Relaxed structures from a DFT study of PH3 adsorbed on β-Si3N4(0001) with 6.0 NH2 and 6.0 NH per nm²

They can include metastable forms and reference structures, such as a clean host or a free molecule. Learned potentials proposed many of the starting structures, and made any amorphous part.

A slab (H48N69PSi45), relaxed in r2SCAN+rVV10 with the first 60 atoms held:
163
Lattice="13.1581 0 0 -6.5791 11.3953 0 0 0 26" pbc="T T F"
H 10.907 0.976 5
H 6.859 1.361 5
H 1.971 1.461 5
H 4.328 4.775 5
H 0.28 5.159 5
H 8.55 5.26 5
H -2.251 8.573 5
H 6.859 8.957 5
H 1.971 9.058 5
H 4.546 1.866 5.36
H -0.657 2.727 5.36
H 9.268 3.005 5.359
H -2.033 5.664 5.36
H 5.922 6.525 5.36
H 2.689 6.803 5.359
H 4.546 9.463 5.36
H -0.657 10.323 5.36
H -3.89 10.602 5.359
N 8.772 0 6.197
Si 10.487 0.212 6.197
Si 7.731 1.379 6.197
Si 1.52 2.207 6.197
N -0.203 2.392 6.197
N 4.609 2.426 6.197
N 8.752 2.779 6.197
N 2.193 3.798 6.197
Si 3.908 4.011 6.197
Si 1.152 5.177 6.197
Si 8.099 6.006 6.197
N -1.97 6.225 6.197
N 6.376 6.191 6.197
N 2.173 6.577 6.197
N -4.386 7.597 6.197
Si -2.672 7.809 6.197
Si 7.731 8.975 6.197
Si 1.52 9.804 6.197
N -0.203 9.989 6.197
N 4.609 10.023 6.197
N -4.406 10.375 6.197
N 4.386 0 7.649
N 10.985 1.02 7.649
N 1.97 1.372 7.649
N 6.782 1.406 7.649
Si 5.059 1.591 7.649
Si -1.152 2.42 7.649
Si 9.251 3.586 7.649
N -2.193 3.799 7.649
N 4.406 4.818 7.649
N 0.203 5.205 7.649
N 8.549 5.171 7.649
Si -1.52 5.389 7.649
Si 5.427 6.218 7.649
Si 2.672 7.384 7.649
N 4.386 7.597 7.649
N -2.173 8.617 7.649
N 1.97 8.969 7.649
N 6.782 9.003 7.649
Si 5.059 9.188 7.649
Si -1.152 10.017 7.649
Si -3.908 11.183 7.649
N 8.772 0 9.131
Si 10.493 0.2 9.102
Si 7.738 1.39 9.102
Si 1.506 2.208 9.102
N -0.219 2.391 9.094
N 4.617 2.413 9.096
N 8.758 2.792 9.094
N 2.193 3.799 9.131
Si 3.914 3.999 9.102
Si 1.159 5.189 9.102
Si 8.084 6.007 9.102
N -1.963 6.212 9.093
N 6.36 6.191 9.095
N 2.181 6.591 9.095
N -4.386 7.597 9.131
Si -2.666 7.797 9.101
Si 7.738 8.988 9.103
Si 1.506 9.805 9.102
N -0.219 9.989 9.096
N 4.618 10.01 9.095
N -4.398 10.39 9.097
N 10.989 1.002 10.556
N 1.952 1.377 10.558
N 6.795 1.42 10.557
Si 5.075 1.588 10.557
Si -1.166 2.408 10.554
Si 9.245 3.602 10.555
N 10.963 3.797 10.644
N 4.411 4.802 10.557
N 0.215 5.219 10.555
N 8.529 5.175 10.557
Si -1.505 5.382 10.553
Si 5.416 6.208 10.557
Si 2.667 7.401 10.557
N 4.386 7.598 10.649
N -2.168 8.599 10.556
N 1.952 8.974 10.557
N 6.796 9.018 10.559
Si 5.076 9.185 10.558
Si -1.163 10.004 10.557
Si -3.911 11.199 10.559
N 4.387 0 10.653
N -0.162 2.424 11.935
N 4.559 2.454 11.938
N 8.754 2.725 11.938
N -2.021 6.243 11.933
N 6.422 6.221 11.939
N 2.173 6.525 11.938
N -0.157 10.014 11.939
N 4.561 10.049 11.939
N -4.402 10.323 11.942
Si 10.476 0.227 12.02
Si 7.725 1.363 12.018
Si 1.532 2.213 12.017
Si 3.895 4.027 12.02
Si 1.142 5.164 12.019
Si 8.116 6.009 12.02
Si -2.68 7.817 12.015
Si 7.725 8.961 12.023
Si 1.538 9.805 12.021
N 8.771 0 12.185
N 2.191 3.801 12.181
N -4.384 7.598 12.182
H 4.144 1.823 12.623
H 9.511 2.68 12.619
H -0.502 3.1 12.618
H -2.439 5.611 12.615
H 2.929 6.479 12.621
H 6.083 6.898 12.623
H 4.148 9.416 12.623
H -3.659 10.294 12.637
H -0.5 10.684 12.626
N 10.916 1.13 13.427
N 6.722 1.302 13.426
N 2.075 1.386 13.435
N 4.335 4.929 13.427
N 0.141 5.093 13.426
N 8.677 5.177 13.428
N -2.217 8.691 13.435
N 6.727 8.894 13.433
N 2.097 8.974 13.429
H 1.749 0.44 13.572
H 11.896 1.334 13.562
H 6.071 2.062 13.562
H 8.367 4.226 13.561
H 5.314 5.139 13.56
H -0.531 5.835 13.558
H 1.788 8.022 13.565
H -1.228 8.858 13.56
H 6.059 9.643 13.554
H 10.484 0.809 14.282
H 7.212 1.08 14.282
H 1.974 1.928 14.283
H 3.904 4.609 14.283
H 0.635 4.884 14.282
H 8.608 5.712 14.283
H -2.639 8.333 14.281
H 7.243 8.728 14.287
H 2.041 9.509 14.284
H 4.621 0.09 14.554
P -2.715 11.027 15.657
H -1.629 10.3 16.218
H 4.14 0.784 16.446

A slab (H48N69PSi45), relaxed in r2SCAN+rVV10 with the first 60 atoms held:
163
Lattice="13.1581 0 0 -6.5791 11.3953 0 0 0 26" pbc="T T F"
H 10.907 0.976 5
H 6.859 1.361 5
H 1.971 1.461 5
H 4.328 4.775 5
H 0.28 5.159 5
H 8.55 5.26 5
H -2.251 8.573 5
H 6.859 8.957 5
H 1.971 9.058 5
H 4.546 1.866 5.36
H -0.657 2.727 5.36
H 9.268 3.005 5.359
H -2.033 5.664 5.36
H 5.922 6.525 5.36
H 2.689 6.803 5.359
H 4.546 9.463 5.36
H -0.657 10.323 5.36
H -3.89 10.602 5.359
N 8.772 0 6.197
Si 10.487 0.212 6.197
Si 7.731 1.379 6.197
Si 1.52 2.207 6.197
N -0.203 2.392 6.197
N 4.609 2.426 6.197
N 8.752 2.779 6.197
N 2.193 3.798 6.197
Si 3.908 4.011 6.197
Si 1.152 5.177 6.197
Si 8.099 6.006 6.197
N -1.97 6.225 6.197
N 6.376 6.191 6.197
N 2.173 6.577 6.197
N -4.386 7.597 6.197
Si -2.672 7.809 6.197
Si 7.731 8.975 6.197
Si 1.52 9.804 6.197
N -0.203 9.989 6.197
N 4.609 10.023 6.197
N -4.406 10.375 6.197
N 4.386 0 7.649
N 10.985 1.02 7.649
N 1.97 1.372 7.649
N 6.782 1.406 7.649
Si 5.059 1.591 7.649
Si -1.152 2.42 7.649
Si 9.251 3.586 7.649
N -2.193 3.799 7.649
N 4.406 4.818 7.649
N 0.203 5.205 7.649
N 8.549 5.171 7.649
Si -1.52 5.389 7.649
Si 5.427 6.218 7.649
Si 2.672 7.384 7.649
N 4.386 7.597 7.649
N -2.173 8.617 7.649
N 1.97 8.969 7.649
N 6.782 9.003 7.649
Si 5.059 9.188 7.649
Si -1.152 10.017 7.649
Si -3.908 11.183 7.649
N 8.772 0 9.131
Si 10.493 0.2 9.102
Si 7.739 1.39 9.102
Si 1.505 2.208 9.102
N -0.22 2.392 9.095
N 4.618 2.414 9.094
N 8.76 2.793 9.095
N 2.193 3.799 9.131
Si 3.914 3.999 9.102
Si 1.158 5.189 9.102
Si 8.085 6.006 9.103
N -1.962 6.211 9.095
N 6.359 6.19 9.097
N 2.181 6.591 9.096
N -4.386 7.597 9.131
Si -2.665 7.797 9.102
Si 7.738 8.987 9.101
Si 1.506 9.804 9.102
N -0.219 9.987 9.094
N 4.617 10.01 9.096
N -4.399 10.389 9.094
N 4.388 -0.001 10.644
N 10.989 1.002 10.557
N 1.952 1.375 10.555
N 6.796 1.419 10.556
Si 5.077 1.585 10.554
Si -1.164 2.408 10.557
Si 9.245 3.602 10.557
N -2.194 3.798 10.649
N 4.41 4.801 10.558
N 0.215 5.218 10.557
N 8.529 5.175 10.559
Si -1.505 5.385 10.557
Si 5.415 6.207 10.559
Si 2.667 7.4 10.557
N -2.168 8.598 10.557
N 1.952 8.973 10.557
N 6.795 9.017 10.556
Si 5.075 9.184 10.557
Si -1.163 10.004 10.555
Si -3.909 11.2 10.553
N 4.385 7.598 10.653
N -0.159 2.418 11.938
N 4.561 2.447 11.935
N 8.753 2.724 11.939
N -2.019 6.249 11.94
N 6.419 6.219 11.942
N 2.175 6.52 11.939
N -0.159 10.018 11.938
N 4.565 10.051 11.939
N -4.397 10.322 11.934
Si 10.476 0.228 12.021
Si 7.723 1.363 12.02
Si 1.536 2.206 12.019
Si 3.896 4.019 12.017
Si 1.143 5.158 12.02
Si 8.114 6.008 12.023
Si -2.683 7.823 12.02
Si 7.728 8.964 12.016
Si 1.535 9.807 12.018
N 8.772 -0.001 12.184
N 2.191 3.796 12.181
N -4.388 7.598 12.182
H 4.145 1.814 12.618
H 9.508 2.683 12.623
H -0.497 3.095 12.621
H -2.437 5.618 12.623
H 2.929 6.475 12.622
H 6.074 6.881 12.636
H 4.155 9.419 12.626
H -3.641 10.276 12.616
H -0.498 10.695 12.62
N 10.916 1.127 13.429
N 6.722 1.292 13.427
N 2.098 1.375 13.426
N 4.339 4.904 13.435
N 0.144 5.089 13.428
N 8.672 5.177 13.433
N -2.244 8.725 13.428
N 6.739 8.925 13.435
N 2.089 8.969 13.426
H 1.791 0.421 13.558
H 11.895 1.336 13.565
H 6.055 2.039 13.561
H 8.356 4.225 13.555
H 5.322 5.095 13.572
H -0.527 5.832 13.562
H 1.759 8.024 13.56
H -1.264 8.931 13.562
H 6.098 9.697 13.561
H 10.48 0.811 14.284
H 7.217 1.081 14.282
H 2.031 1.907 14.282
H 3.92 4.546 14.282
H 0.637 4.875 14.283
H 8.562 5.707 14.287
H -2.673 8.399 14.282
H 7.258 8.735 14.281
H 2.036 9.503 14.282
H 4.187 7.757 14.544
P 4.94 7.345 15.668
H 5.012 8.657 16.213
H 3.788 7.018 16.437

A slab (H48N69PSi45), relaxed in r2SCAN+rVV10 with the first 60 atoms held:
163
Lattice="13.1581 0 0 -6.5791 11.3953 0 0 0 26" pbc="T T F"
H 10.907 0.976 5
H 6.859 1.361 5
H 1.971 1.461 5
H 4.328 4.775 5
H 0.28 5.159 5
H 8.55 5.26 5
H -2.251 8.573 5
H 6.859 8.957 5
H 1.971 9.058 5
H 4.546 1.866 5.36
H -0.657 2.727 5.36
H 9.268 3.005 5.359
H -2.033 5.664 5.36
H 5.922 6.525 5.36
H 2.689 6.803 5.359
H 4.546 9.463 5.36
H -0.657 10.323 5.36
H -3.89 10.602 5.359
N 8.772 0 6.197
Si 10.487 0.212 6.197
Si 7.731 1.379 6.197
Si 1.52 2.207 6.197
N -0.203 2.392 6.197
N 4.609 2.426 6.197
N 8.752 2.779 6.197
N 2.193 3.798 6.197
Si 3.908 4.011 6.197
Si 1.152 5.177 6.197
Si 8.099 6.006 6.197
N -1.97 6.225 6.197
N 6.376 6.191 6.197
N 2.173 6.577 6.197
N -4.386 7.597 6.197
Si -2.672 7.809 6.197
Si 7.731 8.975 6.197
Si 1.52 9.804 6.197
N -0.203 9.989 6.197
N 4.609 10.023 6.197
N -4.406 10.375 6.197
N 4.386 0 7.649
N 10.985 1.02 7.649
N 1.97 1.372 7.649
N 6.782 1.406 7.649
Si 5.059 1.591 7.649
Si -1.152 2.42 7.649
Si 9.251 3.586 7.649
N -2.193 3.799 7.649
N 4.406 4.818 7.649
N 0.203 5.205 7.649
N 8.549 5.171 7.649
Si -1.52 5.389 7.649
Si 5.427 6.218 7.649
Si 2.672 7.384 7.649
N 4.386 7.597 7.649
N -2.173 8.617 7.649
N 1.97 8.969 7.649
N 6.782 9.003 7.649
Si 5.059 9.188 7.649
Si -1.152 10.017 7.649
Si -3.908 11.183 7.649
N 8.772 0 9.131
Si 10.493 0.2 9.102
Si 7.738 1.39 9.101
Si 1.506 2.208 9.102
N -0.219 2.39 9.094
N 4.617 2.413 9.096
N 8.76 2.792 9.093
N 2.193 3.798 9.131
Si 3.914 3.999 9.102
Si 1.159 5.189 9.102
Si 8.085 6.007 9.102
N -1.961 6.212 9.094
N 6.36 6.19 9.095
N 2.181 6.591 9.095
N -4.386 7.597 9.131
Si -2.665 7.797 9.102
Si 7.737 8.987 9.102
Si 1.506 9.804 9.103
N -0.22 9.989 9.097
N 4.617 10.01 9.095
N -4.399 10.389 9.096
N 10.991 1.001 10.557
N 1.952 1.376 10.557
N 6.795 1.421 10.556
Si 5.075 1.587 10.557
Si -1.163 2.407 10.555
Si 9.249 3.603 10.553
N -2.191 3.798 10.644
N 4.41 4.801 10.557
N 0.217 5.218 10.556
N 8.531 5.174 10.555
Si -1.502 5.384 10.554
Si 5.415 6.207 10.557
Si 2.666 7.401 10.557
N 4.385 7.597 10.649
N -2.169 8.599 10.558
N 1.95 8.974 10.559
N 6.794 9.016 10.557
Si 5.074 9.184 10.557
Si -1.164 10.005 10.559
Si -3.913 11.198 10.557
N 4.385 0.001 10.652
N -0.159 2.421 11.937
N 4.564 2.454 11.939
N 8.761 2.725 11.933
N -2.018 6.245 11.935
N 6.42 6.216 11.938
N 2.175 6.523 11.939
N -0.16 10.018 11.942
N 4.56 10.048 11.94
N -4.405 10.319 11.939
Si 10.476 0.226 12.02
Si 7.729 1.367 12.015
Si 1.535 2.21 12.018
Si 3.897 4.026 12.021
Si 1.144 5.161 12.02
Si 8.115 6.004 12.019
Si -2.683 7.817 12.017
Si 7.722 8.957 12.02
Si 1.535 9.806 12.023
N 8.77 0.001 12.182
N 2.193 3.798 12.184
N 8.771 7.594 12.181
H 4.155 1.822 12.626
H 9.518 2.679 12.616
H -0.498 3.098 12.62
H -2.433 5.612 12.618
H 2.929 6.481 12.623
H 6.082 6.894 12.621
H 4.142 9.417 12.623
H -3.65 10.273 12.623
H -0.505 10.679 12.636
N 10.915 1.129 13.428
N 6.74 1.329 13.435
N 2.089 1.372 13.426
N 4.337 4.925 13.429
N 0.143 5.091 13.427
N 8.677 5.173 13.426
N -2.241 8.703 13.435
N 6.722 8.887 13.428
N 2.093 8.975 13.433
H 1.758 0.427 13.56
H 11.894 1.335 13.562
H 6.099 2.101 13.561
H 8.37 4.219 13.558
H 5.316 5.134 13.566
H -0.524 5.838 13.561
H 1.778 8.023 13.554
H -1.258 8.895 13.573
H 6.052 9.63 13.562
H 10.485 0.803 14.282
H 7.262 1.143 14.281
H 2.036 1.906 14.282
H 3.901 4.609 14.284
H 0.638 4.88 14.282
H 8.611 5.705 14.282
H -2.66 8.346 14.282
H 7.215 8.672 14.283
H 1.982 9.505 14.287
H 4.193 0.165 14.552
P -1.62 11.149 15.668
H 5.051 1.068 16.203
H -2.765 10.838 16.456

A slab (H48N69PSi45), relaxed in r2SCAN+rVV10 with the first 60 atoms held:
163
Lattice="13.1581 0 0 -6.5791 11.3953 0 0 0 26" pbc="T T F"
H 10.907 0.976 5
H 6.859 1.361 5
H 1.971 1.461 5
H 4.328 4.775 5
H 0.28 5.159 5
H 8.55 5.26 5
H -2.251 8.573 5
H 6.859 8.957 5
H 1.971 9.058 5
H 4.546 1.866 5.36
H -0.657 2.727 5.36
H 9.268 3.005 5.359
H -2.033 5.664 5.36
H 5.922 6.525 5.36
H 2.689 6.803 5.359
H 4.546 9.463 5.36
H -0.657 10.323 5.36
H -3.89 10.602 5.359
N 8.772 0 6.197
Si 10.487 0.212 6.197
Si 7.731 1.379 6.197
Si 1.52 2.207 6.197
N -0.203 2.392 6.197
N 4.609 2.426 6.197
N 8.752 2.779 6.197
N 2.193 3.798 6.197
Si 3.908 4.011 6.197
Si 1.152 5.177 6.197
Si 8.099 6.006 6.197
N -1.97 6.225 6.197
N 6.376 6.191 6.197
N 2.173 6.577 6.197
N -4.386 7.597 6.197
Si -2.672 7.809 6.197
Si 7.731 8.975 6.197
Si 1.52 9.804 6.197
N -0.203 9.989 6.197
N 4.609 10.023 6.197
N -4.406 10.375 6.197
N 4.386 0 7.649
N 10.985 1.02 7.649
N 1.97 1.372 7.649
N 6.782 1.406 7.649
Si 5.059 1.591 7.649
Si -1.152 2.42 7.649
Si 9.251 3.586 7.649
N -2.193 3.799 7.649
N 4.406 4.818 7.649
N 0.203 5.205 7.649
N 8.549 5.171 7.649
Si -1.52 5.389 7.649
Si 5.427 6.218 7.649
Si 2.672 7.384 7.649
N 4.386 7.597 7.649
N -2.173 8.617 7.649
N 1.97 8.969 7.649
N 6.782 9.003 7.649
Si 5.059 9.188 7.649
Si -1.152 10.017 7.649
Si -3.908 11.183 7.649
N 8.772 0 9.131
Si 10.493 0.2 9.102
Si 7.737 1.39 9.102
Si 1.505 2.208 9.102
N -0.219 2.391 9.095
N 4.617 2.413 9.095
N 8.759 2.792 9.094
N 2.193 3.798 9.131
Si 3.913 3.999 9.102
Si 1.159 5.189 9.102
Si 8.085 6.006 9.102
N -1.962 6.211 9.094
N 6.36 6.191 9.095
N 2.181 6.591 9.095
N -4.386 7.597 9.131
Si -2.665 7.797 9.101
Si 7.738 8.988 9.103
Si 1.506 9.805 9.102
N -0.22 9.989 9.096
N 4.618 10.01 9.096
N -4.398 10.389 9.096
N 10.989 1.002 10.557
N 1.951 1.377 10.557
N 6.794 1.419 10.557
Si 5.075 1.588 10.557
Si -1.165 2.407 10.555
Si 9.245 3.601 10.556
N 10.963 3.797 10.646
N 4.41 4.802 10.556
N 0.215 5.218 10.555
N 8.529 5.174 10.557
Si -1.505 5.383 10.554
Si 5.415 6.207 10.556
Si 2.667 7.401 10.557
N 4.386 7.598 10.649
N -2.168 8.599 10.557
N 1.952 8.974 10.557
N 6.796 9.018 10.559
Si 5.076 9.185 10.558
Si -1.164 10.005 10.557
Si -3.912 11.199 10.558
N 4.386 0.001 10.652
N -0.16 2.422 11.937
N 4.561 2.455 11.938
N 8.752 2.724 11.938
N -2.021 6.244 11.935
N 6.42 6.218 11.939
N 2.172 6.526 11.938
N -0.158 10.016 11.939
N 4.562 10.049 11.94
N -4.401 10.321 11.941
Si 10.476 0.227 12.021
Si 7.723 1.362 12.019
Si 1.534 2.213 12.017
Si 3.896 4.028 12.019
Si 1.143 5.163 12.019
Si 8.115 6.006 12.02
Si -2.682 7.817 12.016
Si 7.725 8.959 12.022
Si 1.537 9.805 12.021
N 8.771 0 12.184
N 2.192 3.801 12.181
N -4.386 7.595 12.184
H 4.139 1.823 12.617
H 9.51 2.679 12.619
H -0.499 3.099 12.619
H -2.436 5.611 12.617
H 2.927 6.483 12.622
H 6.079 6.893 12.622
H 4.146 9.416 12.623
H -3.648 10.282 12.626
H -0.5 10.687 12.626
N 10.914 1.129 13.428
N 6.719 1.296 13.428
N 2.095 1.382 13.422
N 4.334 4.928 13.428
N 0.142 5.092 13.427
N 8.675 5.175 13.428
N -2.223 8.697 13.435
N 6.728 8.892 13.432
N 2.094 8.975 13.431
H -1.234 8.883 13.544
H 1.788 0.431 13.562
H 11.894 1.335 13.563
H 6.066 2.056 13.562
H 8.366 4.223 13.562
H 5.314 5.13 13.569
H -0.526 5.838 13.561
H 1.78 8.025 13.565
H 6.058 9.635 13.572
H 10.482 0.808 14.282
H 7.218 1.085 14.281
H 2.053 1.914 14.28
H 3.895 4.611 14.281
H 0.636 4.879 14.282
H 8.614 5.708 14.284
H -2.605 8.303 14.285
H 7.217 8.665 14.286
H 2.024 9.511 14.285
H 4.414 0.195 14.78
H -3.773 10.484 15.446
P -2.487 10.83 15.932
H 3.596 0.559 16.649
